Relaxed structures: P42/m La2Pd2O5(100) on I-42d CuInSe2(101)

2 cells of La2Pd2O5(100) on 2 of CuInSe2(101), with [001] along [010]; the film is strained by +3.1% and −2.9% in the plane and +0.0% along its normal. The learned potential PET-MAD placed the film on the substrate, for up to three pairs of terminations. DFT then relaxed up to 6 Å on each side of the interface, with the rest of the substrate held and the rest of the film rigid, and the same atoms of each slab alone.

The interface (20 Cu, 20 In, 32 La, 80 O, 32 Pd and 40 Se atoms), relaxed in r2SCAN+rVV10:
224
Lattice="5.7861 0 0 0 12.9748 0 0 0 67.2" pbc="T T F"
Se 1.609 2.059 7.263
Se 4.502 8.546 7.263
Cu 0.001 0.68 8.037
Cu 2.894 7.167 8.037
Cu 0.295 3.376 8.632
Cu 3.188 9.863 8.632
Se 1.304 5.729 8.811
Se 4.197 12.217 8.811
In 2.775 1.387 9.455
In 5.669 7.874 9.455
Se 4.431 3.284 10.27
Se 1.538 9.772 10.27
In 2.871 5.309 10.859
In 5.764 11.796 10.859
Se 1.455 0.802 11.661
Se 4.348 7.289 11.661
Cu 0 2.654 12.153
Cu 2.893 9.141 12.153
Se 1.272 4.598 12.801
Se 4.165 11.085 12.801
Cu 2.893 0.055 13.448
Cu 0 6.542 13.448
Se 4.34 1.922 13.939
Se 1.446 8.409 13.939
In 2.893 3.944 14.743
In 0 10.431 14.743
Se 4.514 5.888 15.39
Se 1.621 12.376 15.39
In 0 1.345 16.037
In 2.893 7.833 16.037
Se 1.446 3.368 16.841
Se 4.34 9.855 16.841
Cu 0 5.234 17.332
Cu 2.893 11.721 17.332
Se 4.165 0.691 17.98
Se 1.272 7.178 17.98
Cu 2.893 2.635 18.627
Cu 0 9.123 18.627
Se 4.34 4.502 19.118
Se 1.446 10.989 19.118
In 0 0.037 19.922
In 2.893 6.524 19.922
Se 1.621 1.981 20.569
Se 4.514 8.469 20.569
In 0 3.926 21.216
In 2.893 10.413 21.216
Se 1.446 5.948 22.02
Se 4.34 12.435 22.02
Cu 2.893 1.327 22.511
Cu 0 7.814 22.511
Se 4.165 3.271 23.158
Se 1.272 9.759 23.158
Cu 2.893 5.216 23.806
Cu 0 11.703 23.806
Se 1.446 0.595 24.297
Se 4.34 7.082 24.297
In 0 2.617 25.1
In 2.893 9.104 25.1
Se 1.621 4.561 25.748
Se 4.514 11.049 25.748
In 2.893 0.018 26.395
In 0 6.506 26.395
Se 4.362 2.008 27.215
Se 1.467 8.504 27.207
Cu 2.943 3.894 27.651
Cu 0.052 10.391 27.654
Se 4.164 5.859 28.323
Se 1.262 12.353 28.337
Cu 5.686 1.241 29.111
Cu 2.842 7.754 29.057
Se 1.395 3.143 29.35
Se 4.342 9.623 29.384
In 0.063 5.21 30.198
In 2.95 11.673 30.206
Se 4.426 0.665 31.109
Se 1.678 7.083 31.051
In 0.014 9.066 31.438
In 2.794 2.742 31.451
Se 4.497 4.497 32.247
Se 1.575 10.956 32.238
O 1.879 2.316 33.259
O 4.925 8.659 33.259
La 3.038 0.47 34.123
La 3.469 7.038 34.056
O 1.92 5.259 34.807
La 0.55 3.332 34.912
O 4.594 11.707 34.858
O 4.801 5.259 34.972
La 0.227 9.802 35.047
O 1.711 11.724 35.025
Pd 0.227 0.046 35.52
Pd 0.486 6.542 35.502
O 4.574 1.42 35.864
O 1.926 7.919 35.871
O 1.669 1.386 36.038
O 4.81 7.863 36.046
Pd 3.31 4.607 36.158
Pd 3.2 11.07 36.202
Pd 3.195 0.719 37.283
O 1.737 3.928 37.302
Pd 3.296 7.2 37.283
O 4.768 10.398 37.341
O 4.768 3.923 37.396
O 1.716 10.397 37.418
Pd 0.37 5.285 37.973
Pd 0.339 11.774 37.993
La 0.339 2.006 38.284
La 0.362 8.463 38.316
O 4.606 0.072 38.632
O 1.888 6.55 38.634
O 1.853 0.051 38.677
O 4.636 6.526 38.68
La 3.244 4.394 39.302
La 3.244 10.881 39.302
O 1.791 2.691 40.053
O 4.698 2.692 40.052
O 1.791 9.179 40.053
O 4.698 9.179 40.052
La 3.244 0.991 40.803
La 3.244 7.478 40.803
O 1.856 5.339 41.393
O 4.63 5.339 41.394
O 1.856 11.827 41.393
O 4.63 11.826 41.394
La 0.352 3.404 41.799
La 0.352 9.891 41.799
Pd 0.349 0.069 42.119
Pd 0.349 6.557 42.119
Pd 3.244 4.684 42.743
Pd 3.244 11.172 42.743
O 1.751 1.383 42.775
O 4.736 1.388 42.778
O 1.751 7.87 42.775
O 4.736 7.875 42.778
Pd 3.244 0.704 44.035
O 1.756 4.001 44.002
O 4.735 4.002 44.005
Pd 3.244 7.191 44.035
O 1.756 10.488 44.002
O 4.735 10.489 44.005
Pd 0.353 5.315 44.66
Pd 0.353 11.803 44.66
La 0.351 1.984 44.984
La 0.351 8.471 44.984
O 1.86 0.044 45.384
O 4.633 0.047 45.384
O 1.86 6.531 45.384
O 4.633 6.534 45.384
La 3.244 4.394 45.979
La 3.244 10.881 45.979
O 1.791 2.691 46.729
O 4.698 2.692 46.728
O 1.791 9.179 46.729
O 4.698 9.179 46.728
La 3.244 0.991 47.479
La 3.244 7.478 47.479
O 1.856 5.339 48.069
O 4.63 5.339 48.07
O 1.856 11.827 48.069
O 4.63 11.826 48.07
La 0.352 3.404 48.475
La 0.352 9.891 48.475
Pd 0.349 0.069 48.795
Pd 0.349 6.557 48.795
Pd 3.244 4.684 49.419
Pd 3.244 11.172 49.419
O 1.751 1.383 49.451
O 4.736 1.388 49.454
O 1.751 7.87 49.451
O 4.736 7.875 49.454
Pd 3.244 0.704 50.711
O 1.756 4.001 50.678
O 4.735 4.002 50.681
Pd 3.244 7.191 50.711
O 1.756 10.488 50.678
O 4.735 10.489 50.681
Pd 0.353 5.315 51.337
Pd 0.353 11.803 51.337
La 0.351 1.984 51.66
La 0.351 8.471 51.66
O 1.86 0.044 52.061
O 4.633 0.047 52.06
O 1.86 6.531 52.061
O 4.633 6.534 52.06
La 3.244 4.394 52.655
La 3.244 10.881 52.655
O 1.791 2.691 53.406
O 4.698 2.692 53.405
O 1.791 9.179 53.406
O 4.698 9.179 53.405
La 3.244 0.991 54.155
La 3.244 7.478 54.155
O 4.654 5.348 54.749
O 1.865 5.351 54.73
O 1.865 11.838 54.73
O 4.654 11.836 54.749
La 0.345 3.393 55.15
La 0.345 9.881 55.15
Pd 0.369 0.1 55.458
Pd 0.369 6.587 55.458
O 4.762 1.417 56.119
Pd 3.243 4.694 56.071
O 4.762 7.905 56.119
Pd 3.243 11.181 56.071
O 1.77 1.417 56.157
O 1.77 7.904 56.157
O 1.731 4.03 57.286
O 1.731 10.518 57.286
Pd 3.295 0.736 57.38
O 4.676 3.994 57.412
Pd 3.295 7.224 57.38
O 4.676 10.482 57.412
Pd 0.308 5.352 57.947
Pd 0.308 11.839 57.947
La 0.541 2.049 58.427
La 0.541 8.536 58.427
O 1.841 0.041 58.656
O 4.706 0.132 58.699
O 1.841 6.528 58.656
O 4.706 6.619 58.699
La 3.084 4.582 59.217
La 3.084 11.069 59.217
O 1.721 3.096 59.952
O 1.721 9.584 59.952

The strained slab of P42/m La2Pd2O5(100) alone (32 La, 80 O and 32 Pd atoms), relaxed in r2SCAN+rVV10:
144
Lattice="5.7861 0 0 0 12.9748 0 0 0 40.32" pbc="T T F"
O 1.677 2.281 6.928
O 4.806 8.767 6.928
La 2.984 0.72 7.641
La 3.498 7.207 7.641
O 1.926 5.292 8.203
O 4.781 5.251 8.224
O 1.699 11.739 8.224
O 4.554 11.779 8.204
La 0.561 3.339 8.493
La 0.135 9.826 8.494
Pd 0.219 0.022 8.932
Pd 0.475 6.51 8.932
O 4.603 1.396 9.438
O 1.877 7.884 9.437
Pd 3.325 4.629 9.528
Pd 3.154 11.117 9.528
O 1.672 1.327 9.584
O 4.808 7.814 9.585
O 1.775 3.952 10.739
O 4.704 10.439 10.739
Pd 3.196 0.673 10.8
O 4.777 3.94 10.804
Pd 3.283 7.161 10.8
O 1.702 10.428 10.804
Pd 0.374 5.281 11.426
Pd 0.318 11.769 11.426
La 0.327 1.98 11.745
La 0.365 8.468 11.745
O 4.611 0.046 12.131
O 1.868 6.534 12.131
O 1.832 0.015 12.163
O 4.647 6.502 12.163
La 3.239 4.381 12.745
La 3.239 10.869 12.745
O 1.785 2.679 13.495
O 4.692 2.68 13.494
O 1.785 9.167 13.495
O 4.692 9.167 13.494
La 3.238 0.979 14.245
La 3.238 7.466 14.245
O 1.85 5.327 14.835
O 4.624 5.327 14.836
O 1.85 11.815 14.835
O 4.624 11.814 14.836
La 0.346 3.392 15.241
La 0.346 9.879 15.241
Pd 0.343 0.057 15.561
Pd 0.343 6.545 15.561
O 1.745 1.371 16.218
O 4.73 1.375 16.22
Pd 3.238 4.672 16.185
O 1.745 7.858 16.218
O 4.73 7.863 16.22
Pd 3.238 11.16 16.185
O 1.75 3.989 17.445
O 4.729 3.989 17.447
O 1.75 10.476 17.445
O 4.729 10.477 17.447
Pd 3.238 0.692 17.477
Pd 3.238 7.179 17.477
Pd 0.347 5.303 18.103
Pd 0.347 11.79 18.103
La 0.345 1.971 18.427
La 0.345 8.459 18.427
O 1.854 0.032 18.827
O 4.627 0.035 18.826
O 1.854 6.519 18.827
O 4.627 6.522 18.826
La 3.239 4.381 19.421
La 3.239 10.869 19.421
O 1.785 2.679 20.172
O 4.692 2.68 20.171
O 1.785 9.167 20.172
O 4.692 9.167 20.171
La 3.238 0.979 20.922
La 3.238 7.466 20.922
O 1.85 5.327 21.512
O 4.624 5.327 21.513
O 1.85 11.815 21.512
O 4.624 11.814 21.513
La 0.346 3.392 21.918
La 0.346 9.879 21.918
Pd 0.343 0.057 22.237
Pd 0.343 6.545 22.237
O 1.745 1.371 22.894
O 4.73 1.375 22.896
Pd 3.238 4.672 22.862
O 1.745 7.858 22.894
O 4.73 7.863 22.896
Pd 3.238 11.16 22.862
O 1.75 3.989 24.121
O 4.729 3.989 24.124
O 1.75 10.476 24.121
O 4.729 10.477 24.124
Pd 3.238 0.692 24.154
Pd 3.238 7.179 24.154
Pd 0.347 5.303 24.779
Pd 0.347 11.79 24.779
La 0.345 1.971 25.103
La 0.345 8.459 25.103
O 1.854 0.032 25.503
O 4.627 0.035 25.503
O 1.854 6.519 25.503
O 4.627 6.522 25.503
La 3.239 4.381 26.097
La 3.239 10.869 26.097
O 1.785 2.679 26.848
O 4.692 2.68 26.847
O 1.785 9.167 26.848
O 4.692 9.167 26.847
La 3.238 0.979 27.598
La 3.238 7.466 27.598
O 1.859 5.339 28.172
O 4.649 5.336 28.191
O 1.859 11.826 28.172
O 4.649 11.823 28.191
La 0.339 3.381 28.592
La 0.339 9.869 28.592
Pd 0.363 0.087 28.901
Pd 0.363 6.575 28.901
Pd 3.238 4.682 29.513
Pd 3.238 11.169 29.513
O 1.764 1.405 29.6
O 4.756 1.405 29.561
O 1.764 7.892 29.6
O 4.756 7.893 29.561
O 1.726 4.018 30.728
O 1.726 10.506 30.728
Pd 3.289 0.724 30.823
Pd 3.289 7.212 30.823
O 4.67 3.982 30.854
O 4.67 10.47 30.854
Pd 0.303 5.339 31.389
Pd 0.303 11.827 31.389
La 0.535 2.036 31.869
La 0.535 8.524 31.869
O 1.835 0.029 32.098
O 4.7 0.12 32.142
O 1.835 6.516 32.098
O 4.7 6.607 32.142
La 3.078 4.57 32.66
La 3.078 11.057 32.66
O 1.715 3.084 33.395
O 1.715 9.572 33.395

The interface (20 Cu, 20 In, 32 La, 80 O, 32 Pd and 40 Se atoms), relaxed in r2SCAN+rVV10:
224
Lattice="5.7861 0 0 0 12.9748 0 0 0 67.2" pbc="T T F"
Se 1.385 5.8 7.299
Se 4.278 12.288 7.299
Se 4.601 3.359 8.467
Se 1.708 9.846 8.467
In 3.33 1.174 8.675
In 0.437 7.661 8.675
In 2.916 5.156 9.241
In 0.023 11.643 9.241
Se 1.32 0.78 10.202
Se 4.214 7.267 10.202
Cu 5.642 2.715 10.524
Cu 2.749 9.202 10.524
Se 1.292 4.567 11.236
Se 4.185 11.055 11.236
Cu 2.911 0.029 11.865
Cu 0.018 6.517 11.865
Se 4.328 1.921 12.393
Se 1.435 8.408 12.393
In 2.893 3.944 13.188
In 0 10.431 13.188
Se 4.514 5.888 13.835
Se 1.621 12.376 13.835
In 0 1.345 14.482
In 2.893 7.833 14.482
Se 1.446 3.368 15.286
Se 4.34 9.855 15.286
Cu 0 5.234 15.777
Cu 2.893 11.721 15.777
Se 4.165 0.691 16.424
Se 1.272 7.178 16.424
Cu 2.893 2.635 17.072
Cu 0 9.123 17.072
Se 4.34 4.502 17.563
Se 1.446 10.989 17.563
In 0 0.037 18.366
In 2.893 6.524 18.366
Se 1.621 1.981 19.014
Se 4.514 8.469 19.014
In 0 3.926 19.661
In 2.893 10.413 19.661
Se 1.446 5.948 20.465
Se 4.34 12.435 20.465
Cu 2.893 1.327 20.956
Cu 0 7.814 20.956
Se 4.165 3.271 21.603
Se 1.272 9.759 21.603
Cu 2.893 5.216 22.251
Cu 0 11.703 22.251
Se 1.446 0.595 22.741
Se 4.34 7.082 22.741
In 0 2.617 23.545
In 2.893 9.104 23.545
Se 1.621 4.561 24.193
Se 4.514 11.049 24.193
In 2.893 0.018 24.84
In 0 6.506 24.84
Se 4.34 2.041 25.644
Se 1.446 8.528 25.644
Cu 2.893 3.907 26.135
Cu 0 10.395 26.135
Se 4.165 5.851 26.782
Se 1.272 12.339 26.782
Cu 2.894 7.785 27.418
Cu 5.757 1.279 27.468
Se 1.418 3.172 27.819
Se 4.311 9.671 27.89
In 5.782 5.151 28.736
In 2.837 11.66 28.74
Se 1.536 7.192 29.318
Se 4.494 0.566 29.439
In 2.963 2.654 29.875
In 5.687 9.114 30.026
Se 4.332 4.636 30.834
Cu 3.222 6.692 30.828
Se 1.351 11.173 30.859
Se 1.094 2.16 31.485
Cu 5.263 0.083 31.601
Cu 2.979 9.858 31.701
Se 4.438 8.211 32.152
Cu 0.757 4.176 32.478
O 5.459 12.585 33.398
O 0.418 5.625 33.558
La 1.379 7.569 34.093
La 1.373 1.033 34.202
O 2.914 9.53 34.746
O 0.092 2.911 34.847
O 2.969 2.991 34.793
O 0.093 9.456 34.802
La 4.574 4.884 35.047
La 4.509 11.391 35.051
Pd 4.344 8.231 35.441
Pd 4.364 1.703 35.512
O 2.915 6.868 35.911
O 2.937 0.338 36.012
O 5.783 0.36 36.136
Pd 1.557 3.617 36.099
O 5.754 6.9 36.053
Pd 1.524 10.12 36.085
Pd 1.503 1.06 37.349
O 0.007 4.316 37.288
O 3.043 4.323 37.321
Pd 1.488 7.56 37.287
O 3.022 10.787 37.328
O 5.78 10.781 37.31
Pd 4.413 2.974 37.971
Pd 4.399 9.437 37.954
La 4.388 6.27 38.281
La 4.389 12.757 38.286
O 2.885 8.195 38.642
O 0.129 1.732 38.695
O 2.904 1.734 38.681
O 0.129 8.204 38.662
La 1.5 3.862 39.279
La 1.5 10.349 39.279
O 0.046 5.564 40.029
O 2.953 5.564 40.03
O 0.046 12.051 40.029
O 2.953 12.051 40.03
La 1.5 0.777 40.779
La 1.5 7.265 40.779
O 0.114 2.917 41.371
O 2.888 2.916 41.37
O 0.114 9.404 41.371
O 2.888 9.403 41.37
La 4.393 4.852 41.776
La 4.393 11.339 41.776
Pd 4.396 1.699 42.095
Pd 4.396 8.186 42.095
Pd 1.5 3.571 42.72
Pd 1.5 10.059 42.72
O 0.008 0.38 42.754
O 2.994 0.385 42.752
O 0.008 6.868 42.754
O 2.994 6.873 42.752
Pd 1.501 1.064 44.012
O 0.01 4.254 43.982
O 2.988 4.255 43.979
Pd 1.501 7.552 44.012
O 0.01 10.741 43.982
O 2.988 10.742 43.979
Pd 4.391 2.94 44.637
Pd 4.391 9.428 44.637
La 4.394 6.272 44.961
La 4.394 12.759 44.961
O 0.112 1.721 45.361
O 2.885 1.724 45.361
O 0.112 8.209 45.361
O 2.885 8.212 45.361
La 1.5 3.862 45.956
La 1.5 10.349 45.956
O 0.046 5.564 46.705
O 2.953 5.564 46.706
O 0.046 12.051 46.705
O 2.953 12.051 46.706
La 1.5 0.777 47.456
La 1.5 7.265 47.456
O 0.114 2.917 48.047
O 2.888 2.916 48.046
O 0.114 9.404 48.047
O 2.888 9.403 48.046
La 4.393 4.852 48.452
La 4.393 11.339 48.452
Pd 4.396 1.699 48.772
Pd 4.396 8.186 48.772
O 0.008 0.38 49.431
O 2.994 0.385 49.428
Pd 1.5 3.571 49.396
O 0.008 6.868 49.431
O 2.994 6.873 49.428
Pd 1.5 10.059 49.396
Pd 1.501 1.064 50.688
O 0.01 4.254 50.658
O 2.988 4.255 50.655
Pd 1.501 7.552 50.688
O 0.01 10.741 50.658
O 2.988 10.742 50.655
Pd 4.391 2.94 51.313
Pd 4.391 9.428 51.313
La 4.394 6.272 51.637
La 4.394 12.759 51.637
O 0.112 1.721 52.037
O 2.885 1.724 52.037
O 0.112 8.209 52.037
O 2.885 8.212 52.037
La 1.5 3.862 52.632
La 1.5 10.349 52.632
O 0.046 5.564 53.381
O 2.953 5.564 53.382
O 0.046 12.051 53.381
O 2.953 12.051 53.382
La 1.5 0.777 54.132
La 1.5 7.265 54.132
O 0.09 2.907 54.726
O 2.88 2.905 54.707
O 0.09 9.395 54.726
O 2.88 9.392 54.707
La 4.399 4.862 55.127
La 4.399 11.35 55.127
Pd 4.376 1.669 55.435
Pd 4.376 8.156 55.435
Pd 1.501 3.561 56.047
Pd 1.501 10.049 56.047
O 2.974 0.351 56.134
O 5.769 0.351 56.095
O 2.974 6.839 56.134
O 5.769 6.838 56.095
O 3.013 4.225 57.263
O 3.013 10.712 57.263
Pd 1.449 1.032 57.357
O 0.069 4.261 57.389
Pd 1.449 7.519 57.357
O 0.069 10.748 57.389
Pd 4.436 2.904 57.924
Pd 4.436 9.391 57.924
La 4.203 6.207 58.404
La 4.203 12.694 58.404
O 2.903 1.727 58.633
O 2.903 8.214 58.633
O 0.039 1.636 58.676
O 0.039 8.124 58.676
La 1.661 3.673 59.194
La 1.661 10.161 59.194
O 3.023 5.159 59.929
O 3.023 11.646 59.929
